Relaxed surfaces of AgSbTe (C2/m)

Miller indices refer to the conventional cell with roughly a = 8.1 Å, b = 4.6 Å, c = 9.6 Å, beta = 90.3°. A slab's termination, or an adsorbate's site, needn't be the most stable one. Unless it was free, the lattice is the bulk crystal's, which may come from another functional.

A (100) slab (8 Ag, 8 Sb and 8 Te atoms), relaxed in r2SCAN+rVV10:
24
Lattice="4.579 0 0 0 9.3735 0 0 0 28.891" pbc="T T F"
Te 0 7.547 7.135
Sb 2.289 3.959 7.845
Ag 2.289 8.544 8.293
Sb 0 5.438 9.028
Ag 0 0.474 9.126
Te 2.289 1.889 9.793
Te 2.289 7.564 11.12
Sb 0 3.927 11.899
Ag 0 8.779 12.032
Ag 2.289 0.596 12.982
Sb 2.289 5.408 13.052
Te 0 1.835 13.86
Te 0 7.536 15.031
Sb 2.289 3.963 15.839
Ag 2.289 8.775 15.909
Ag 0 0.592 16.859
Sb 0 5.444 16.992
Te 2.289 1.807 17.771
Te 2.289 7.482 19.098
Ag 0 8.897 19.765
Sb 0 3.933 19.863
Ag 2.289 0.827 20.598
Sb 2.289 5.412 21.045
Te 0 1.824 21.756

A (101) slab (10 Ag, 10 Sb and 10 Te atoms), relaxed in r2SCAN+rVV10:
30
Lattice="4.579 0 0 0 12.1861 0 0 0 26.5654" pbc="T T F"
Te 2.289 0.931 6.821
Sb 2.289 5.804 6.924
Sb 0 3.971 7.176
Te 0 8.832 7.239
Ag 2.289 10.347 7.502
Ag 0 11.911 7.694
Ag 2.289 1.882 9.473
Sb 2.289 6.183 9.804
Sb 0 8.067 9.934
Te 0 3.493 9.983
Te 2.289 11.202 10.521
Ag 0 0.637 10.665
Ag 0 4.437 13
Te 2.289 5.95 13.115
Sb 0 8.898 13.248
Sb 2.289 10.755 13.317
Te 0 1.517 13.45
Ag 2.289 3.03 13.566
Ag 2.289 6.83 15.9
Te 0 8.451 16.045
Te 2.289 3.974 16.583
Sb 2.289 11.586 16.631
Sb 0 1.284 16.761
Ag 0 5.585 17.092
Ag 2.289 7.742 18.871
Ag 0 9.306 19.064
Te 2.289 10.821 19.326
Sb 2.289 3.496 19.389
Sb 0 1.663 19.642
Te 0 6.536 19.744

A (20-1) slab (32 Ag, 32 Sb and 32 Te atoms), relaxed in r2SCAN+rVV10:
96
Lattice="12.2569 0 0 -1.9931 15.1699 0 0 0 27.4097" pbc="T T F"
Sb 7.781 3.033 7.317
Sb 10.347 6.825 7.317
Sb 0.656 10.617 7.317
Sb 3.222 14.41 7.317
Te 2.883 0.814 7.519
Te 5.449 4.607 7.519
Te 8.015 8.399 7.519
Te 10.581 12.192 7.519
Te -0.371 3.018 7.967
Te 2.195 6.81 7.967
Te 4.761 10.602 7.967
Te 7.327 14.395 7.967
Ag 3.779 2.972 8.919
Ag 6.345 6.765 8.919
Ag 8.911 10.557 8.919
Ag -0.78 14.35 8.919
Sb 7.147 0.698 9.014
Sb 9.713 4.49 9.014
Sb 0.022 8.282 9.014
Sb 2.588 12.075 9.014
Ag 11.053 0.817 9.445
Ag 1.362 4.61 9.445
Ag 3.928 8.402 9.445
Ag 6.494 12.195 9.445
Ag 1.351 1.852 10.155
Ag 3.917 5.645 10.155
Ag 6.483 9.437 10.155
Ag 9.049 13.23 10.155
Sb 5.21 2.003 11.207
Sb 7.776 5.795 11.207
Sb 10.342 9.588 11.207
Sb 0.651 13.38 11.207
Te 9.478 1.877 11.741
Te -0.213 5.67 11.741
Te 2.353 9.462 11.741
Te 4.919 13.255 11.741
Te 2.862 3.594 11.86
Te 5.428 7.386 11.86
Te 7.994 11.179 11.86
Te -1.697 14.971 11.86
Sb 7.255 3.383 12.808
Sb 9.821 7.175 12.808
Sb 0.13 10.968 12.808
Sb 2.696 14.76 12.808
Ag 11.175 3.494 13.198
Ag 1.484 7.286 13.198
Ag 4.05 11.079 13.198
Ag 6.616 14.871 13.198
Ag 10.884 0.927 14.192
Ag 1.193 4.719 14.192
Ag 3.759 8.512 14.192
Ag 6.325 12.304 14.192
Sb 2.547 1.038 14.581
Sb 5.112 4.83 14.581
Sb 7.678 8.623 14.581
Sb 10.244 12.415 14.581
Te 6.94 0.827 15.53
Te 9.506 4.619 15.53
Te -0.185 8.412 15.53
Te 2.381 12.204 15.53
Te 0.324 2.544 15.648
Te 2.89 6.336 15.648
Te 5.456 10.129 15.648
Te 8.022 13.921 15.648
Sb 4.592 2.418 16.182
Sb 7.157 6.21 16.182
Sb 9.723 10.003 16.182
Sb 0.032 13.795 16.182
Ag 8.451 2.569 17.235
Ag 11.017 6.361 17.235
Ag 1.326 10.153 17.235
Ag 3.892 13.946 17.235
Ag 11.006 3.604 17.945
Ag 1.315 7.396 17.945
Ag 3.881 11.189 17.945
Ag 6.447 14.981 17.945
Sb 2.655 3.723 18.376
Sb 5.221 7.516 18.376
Sb 7.786 11.308 18.376
Sb -1.904 15.101 18.376
Ag 6.023 1.448 18.47
Ag 8.589 5.241 18.47
Ag -1.102 9.033 18.47
Ag 1.464 12.826 18.47
Te 10.173 1.403 19.423
Te 0.482 5.196 19.423
Te 3.048 8.988 19.423
Te 5.614 12.781 19.423
Te 6.919 3.606 19.87
Te 9.485 7.399 19.87
Te -0.206 11.191 19.87
Te 2.36 14.984 19.87
Sb 2.021 1.388 20.072
Sb 4.587 5.181 20.072
Sb 7.153 8.973 20.072
Sb 9.719 12.766 20.072
